Relaxed structures from a DFT study of the coincidence interface of Rh(111) with Ti-terminated TiN(111)

They can include metastable forms and reference structures, such as a clean host or a free molecule. Learned potentials proposed many of the starting structures, and made any amorphous part.

A slab (N39Rh96Ti52, net moment 12.9 μB), relaxed in r2SCAN with the first 42 atoms held:
187
Lattice="10.7495 0 0 -5.3747 9.3093 0 0 0 33.5549" pbc="T T F"
N 9.095 0.505 12.604
N 1.249 1.18 12.604
N 4.157 1.887 12.634
N 7.029 2.67 12.634
N -0.822 3.368 12.579
N 2.042 4.051 12.588
N 4.915 4.766 12.634
N -2.903 5.515 12.588
N -0.008 6.21 12.557
N 2.861 6.927 12.579
N 5.756 7.637 12.604
N -2.062 8.337 12.579
N 0.838 9.066 12.588
Ti 10.742 0.004 13.758
Ti 2.906 0.68 13.777
Ti 5.868 1.401 13.779
Ti 8.7 2.19 13.777
Ti 0.791 2.842 13.783
Ti 3.639 3.526 13.779
Ti 6.594 4.394 13.779
Ti -1.245 5.057 13.772
Ti 1.609 5.716 13.772
Ti 4.495 6.453 13.777
Ti -3.324 7.203 13.783
Ti -0.388 7.858 13.772
Ti 2.509 8.586 13.783
Rh -0.041 1.537 15.869
Rh 8.003 1.464 15.919
Rh 2.625 1.646 15.919
Rh -1.332 3.81 15.901
Rh 1.386 3.95 15.905
Rh -2.663 6.133 15.905
Rh -0.008 6.21 15.877
Rh 5.472 6.212 15.919
Rh 2.733 6.264 15.901
Rh 1.253 8.548 15.905
Rh 4.056 8.519 15.869
Rh -4.039 8.576 15.869
Rh -1.424 8.558 15.901
Rh 5.28 1.582 16.032
Rh 6.731 3.795 16.032
Rh 4.089 3.945 16.032
Ti 10.742 0.004 6.544
Ti 2.886 0.721 6.548
Ti 8.674 2.152 6.548
Ti 0.82 2.868 6.547
Ti -1.249 5.015 6.548
Ti 1.647 5.734 6.548
Ti 4.541 6.449 6.548
Ti -3.317 7.165 6.547
Ti -0.422 7.882 6.548
Ti 2.473 8.599 6.547
Ti 5.78 1.437 6.553
Ti 3.714 3.585 6.553
Ti 6.607 4.3 6.553
N 4.541 0.244 7.677
N 7.434 0.962 7.677
N -0.42 1.676 7.673
N 2.475 2.39 7.677
N 5.367 3.107 7.68
N 8.26 3.823 7.677
N 0.407 4.538 7.673
N 3.3 5.255 7.677
N 6.191 5.97 7.677
N -1.663 6.688 7.673
N 1.233 7.406 7.673
N 4.125 8.121 7.673
N -3.729 8.834 7.673
Ti 9.088 0.484 8.886
Ti 1.234 1.196 8.886
Ti 4.13 1.913 8.896
Ti 7.02 2.633 8.896
Ti -0.837 3.347 8.887
Ti 2.059 4.058 8.887
Ti 4.951 4.776 8.896
Ti -2.905 5.497 8.887
Ti -0.008 6.21 8.882
Ti 2.886 6.924 8.887
Ti 5.778 7.642 8.886
Ti -2.073 8.36 8.887
Ti 0.823 9.077 8.887
N 10.742 0.004 10.14
N 2.89 0.716 10.142
N 8.677 2.158 10.142
N 0.825 2.866 10.137
N -1.249 5.016 10.133
N 1.647 5.733 10.133
N 4.534 6.449 10.142
N -3.321 7.162 10.137
N -0.421 7.882 10.133
N 2.472 8.604 10.137
N 5.783 1.44 10.15
N 3.715 3.581 10.15
N 6.603 4.301 10.15
Ti 4.551 0.237 11.405
Ti 7.446 0.971 11.404
Ti -0.411 1.68 11.387
Ti 2.477 2.375 11.404
Ti 5.367 3.107 11.431
Ti 8.26 3.836 11.405
Ti 0.413 4.54 11.396
Ti 3.289 5.249 11.405
Ti 6.177 5.977 11.404
Ti -1.665 6.681 11.396
Ti 1.229 7.411 11.396
Ti 4.117 8.126 11.387
Ti -3.729 8.825 11.387
Rh 1.327 0.796 18.156
Rh 3.981 0.774 18.196
Rh 6.67 0.758 18.19
Rh 9.389 0.764 18.156
Rh 0.008 3.123 18.161
Rh 5.367 3.107 18.232
Rh 8.08 3.074 18.196
Rh 2.681 3.154 18.19
Rh -1.329 5.418 18.179
Rh 6.75 5.411 18.19
Rh 1.339 5.463 18.179
Rh 4.039 5.474 18.196
Rh -2.69 7.74 18.161
Rh -0.034 7.751 18.179
Rh 2.658 7.768 18.161
Rh 5.385 7.762 18.156
Rh 2.664 0 20.362
Rh 5.348 0.003 20.374
Rh 8.051 0.006 20.361
Rh 10.742 0.004 20.351
Rh -1.34 2.321 20.362
Rh 1.339 2.334 20.361
Rh 4.015 2.336 20.382
Rh 6.711 2.322 20.382
Rh 8.065 4.644 20.374
Rh 0.002 4.656 20.365
Rh 2.687 4.676 20.374
Rh 5.374 4.664 20.382
Rh -1.359 6.979 20.365
Rh 1.333 6.997 20.365
Rh 4.027 7.002 20.362
Rh 6.711 6.982 20.361
Rh -0.006 1.553 22.566
Rh 2.675 1.553 22.569
Rh 5.365 1.554 22.572
Rh 8.059 1.553 22.569
Rh -1.348 3.881 22.565
Rh 1.336 3.884 22.564
Rh 4.022 3.886 22.572
Rh 6.713 3.883 22.572
Rh -2.695 6.21 22.564
Rh -0.008 6.21 22.561
Rh 2.68 6.215 22.565
Rh 5.367 6.216 22.569
Rh -4.042 8.537 22.566
Rh -1.356 8.536 22.565
Rh 1.335 8.538 22.564
Rh 4.024 8.541 22.566
Rh 4.021 0.779 24.748
Rh 6.711 0.779 24.747
Rh -0.006 3.107 24.747
Rh 2.679 3.108 24.747
Rh 5.367 3.107 24.749
Rh 8.056 3.106 24.748
Rh -1.351 5.433 24.745
Rh 1.337 5.436 24.745
Rh 4.023 5.437 24.748
Rh 6.711 5.435 24.747
Rh -2.697 7.761 24.747
Rh -0.009 7.762 24.745
Rh 2.679 7.764 24.747
Rh 1.335 0.779 24.751
Rh 9.399 0.78 24.751
Rh 5.366 7.763 24.751
Rh 2.68 0.003 26.905
Rh 5.366 0.004 26.902
Rh 8.054 0.006 26.905
Rh 10.742 0.004 26.908
Rh 1.338 2.331 26.905
Rh 4.024 2.331 26.904
Rh 6.711 2.332 26.904
Rh 9.399 2.333 26.905
Rh -0.006 4.659 26.901
Rh 2.68 4.66 26.902
Rh 5.366 4.659 26.904
Rh 8.055 4.659 26.902
Rh -1.352 6.985 26.901
Rh 1.335 6.987 26.901
Rh 4.022 6.987 26.905
Rh 6.709 6.985 26.905

A slab (N39Rh96Ti52), relaxed in r2SCAN with the first 42 atoms held:
187
Lattice="10.7495 0 0 -5.3747 9.3093 0 0 0 33.5126" pbc="T T F"
N -0.822 3.368 14.828
N 2.043 4.051 14.837
N -2.903 5.515 14.837
N -0.007 6.211 14.806
N 2.861 6.927 14.828
N -2.062 8.337 14.828
N 0.838 9.066 14.837
N 9.096 0.505 14.852
N 1.25 1.18 14.852
N 4.157 1.887 14.883
N 7.029 2.67 14.883
N 4.915 4.766 14.883
N 5.757 7.637 14.852
Ti 10.742 0.004 16.007
Ti 2.906 0.68 16.025
Ti 5.868 1.402 16.027
Ti 8.7 2.19 16.025
Ti 0.791 2.843 16.032
Ti 3.639 3.527 16.027
Ti 6.594 4.395 16.027
Ti -1.244 5.058 16.02
Ti 1.61 5.716 16.02
Ti 4.495 6.453 16.025
Ti -3.324 7.203 16.032
Ti -0.388 7.858 16.02
Ti 2.51 8.587 16.032
Rh -0.04 1.537 18.118
Rh -0.007 6.211 18.126
Rh 4.057 8.519 18.118
Rh -4.039 8.576 18.118
Rh 8.003 1.464 18.167
Rh 2.626 1.647 18.167
Rh -1.332 3.81 18.15
Rh 1.387 3.95 18.154
Rh -2.662 6.134 18.154
Rh 5.473 6.212 18.167
Rh 2.733 6.264 18.15
Rh 1.253 8.548 18.154
Rh -1.424 8.558 18.15
Rh 5.28 1.582 18.281
Rh 6.732 3.795 18.281
Rh 4.089 3.946 18.281
Rh -0.048 8.253 6.538
Rh 1.091 5.836 6.554
Rh 2.617 8.033 6.561
Rh 9.327 1.064 6.731
Rh 3.949 1.249 6.73
Rh 6.727 1.162 6.668
Rh -0.207 3.489 6.731
Rh 2.452 3.515 6.73
Rh 3.839 5.714 6.669
Rh -1.528 5.948 6.658
Rh 5.304 8.09 6.733
Rh -2.737 8.252 6.722
Rh 1.222 1.177 6.794
Rh 5.307 3.462 6.763
Rh 7.948 3.565 6.759
Rh 6.538 5.808 6.759
Ti 5.727 1.467 8.746
Ti 8.652 2.15 8.741
Ti 3.725 3.604 8.745
Ti -1.246 4.952 8.737
Ti 1.708 5.728 8.711
Ti 4.592 6.478 8.741
Ti -3.308 7.141 8.739
Ti -0.461 7.832 8.707
Ti 2.45 8.652 8.715
Ti -0.005 0.02 8.773
Ti 2.868 0.711 8.774
Ti 0.835 2.856 8.775
Ti 6.606 4.296 8.792
N 4.534 0.212 9.91
N 7.413 0.988 9.94
N -0.428 1.692 9.937
N 2.495 2.386 9.941
N 0.437 4.547 9.907
N 3.332 5.258 9.941
N -1.675 6.654 9.933
N 1.232 7.405 9.857
N 4.102 8.141 9.911
N -3.74 8.815 9.937
N 5.365 3.107 9.976
N 8.261 3.822 9.971
N 6.19 5.97 9.971
Ti 9.083 0.499 11.144
Ti -0.827 3.351 11.147
Ti 2.075 4.053 11.144
Ti 0.004 6.201 11.103
Ti 2.886 6.937 11.11
Ti 5.768 7.647 11.147
Ti -2.082 8.346 11.142
Ti 0.81 9.07 11.108
Ti 1.235 1.194 11.167
Ti 4.128 1.901 11.154
Ti 7.019 2.634 11.162
Ti 4.953 4.774 11.161
Ti -2.907 5.495 11.151
N 10.736 0.005 12.395
N 2.891 0.708 12.396
N 5.783 1.432 12.402
N 8.678 2.162 12.4
N 0.83 2.87 12.391
N 3.718 3.577 12.408
N 6.603 4.301 12.414
N -1.242 5.02 12.383
N 1.649 5.736 12.372
N 4.527 6.452 12.394
N -3.324 7.159 12.394
N -0.42 7.877 12.371
N 2.467 8.604 12.377
Ti 4.552 0.235 13.642
Ti 7.442 0.966 13.641
Ti -0.412 1.68 13.627
Ti 2.477 2.377 13.645
Ti 8.261 3.835 13.649
Ti 0.415 4.542 13.635
Ti 3.288 5.255 13.642
Ti 6.179 5.976 13.648
Ti -1.66 6.68 13.634
Ti 1.228 7.411 13.627
Ti 4.115 8.126 13.624
Ti -3.727 8.823 13.627
Ti 5.366 3.108 13.675
Rh 1.328 0.796 20.406
Rh 3.982 0.776 20.447
Rh 6.669 0.759 20.441
Rh 9.389 0.765 20.406
Rh 0.009 3.122 20.411
Rh 8.079 3.074 20.447
Rh 2.682 3.154 20.441
Rh -1.329 5.418 20.428
Rh 6.75 5.41 20.442
Rh 1.34 5.463 20.428
Rh 4.04 5.473 20.447
Rh -2.69 7.741 20.411
Rh -0.034 7.751 20.427
Rh 2.659 7.769 20.411
Rh 5.385 7.762 20.406
Rh 5.367 3.108 20.484
Rh 2.665 0 22.619
Rh 5.35 0.003 22.63
Rh 8.051 0.008 22.617
Rh 10.742 0.005 22.608
Rh -1.34 2.322 22.619
Rh 1.341 2.333 22.617
Rh 4.016 2.335 22.64
Rh 6.712 2.324 22.64
Rh 8.064 4.645 22.63
Rh 0.002 4.656 22.62
Rh 2.687 4.675 22.63
Rh 5.373 4.664 22.64
Rh -1.359 6.98 22.62
Rh 1.334 6.997 22.62
Rh 4.027 7.002 22.619
Rh 6.71 6.982 22.617
Rh -0.004 1.553 24.797
Rh 2.675 1.551 24.801
Rh 5.366 1.553 24.804
Rh 8.061 1.554 24.801
Rh -1.345 3.88 24.794
Rh 1.338 3.883 24.793
Rh 4.022 3.886 24.804
Rh 6.714 3.883 24.804
Rh -2.696 6.209 24.793
Rh -0.007 6.211 24.787
Rh 2.68 6.218 24.794
Rh 5.366 6.217 24.801
Rh -4.043 8.537 24.797
Rh -1.358 8.534 24.794
Rh 1.336 8.54 24.793
Rh 4.025 8.543 24.798
Rh -1.349 5.434 26.946
Rh 1.336 5.437 26.946
Rh -0.009 7.761 26.946
Rh 1.336 0.779 26.956
Rh 4.022 0.779 26.951
Rh 6.711 0.778 26.951
Rh 9.4 0.781 26.956
Rh -0.006 3.109 26.951
Rh 2.678 3.109 26.951
Rh 5.367 3.108 26.952
Rh 8.057 3.107 26.951
Rh 4.023 5.437 26.951
Rh 6.713 5.436 26.951
Rh -2.695 7.761 26.951
Rh 2.678 7.763 26.95
Rh 5.366 7.764 26.956
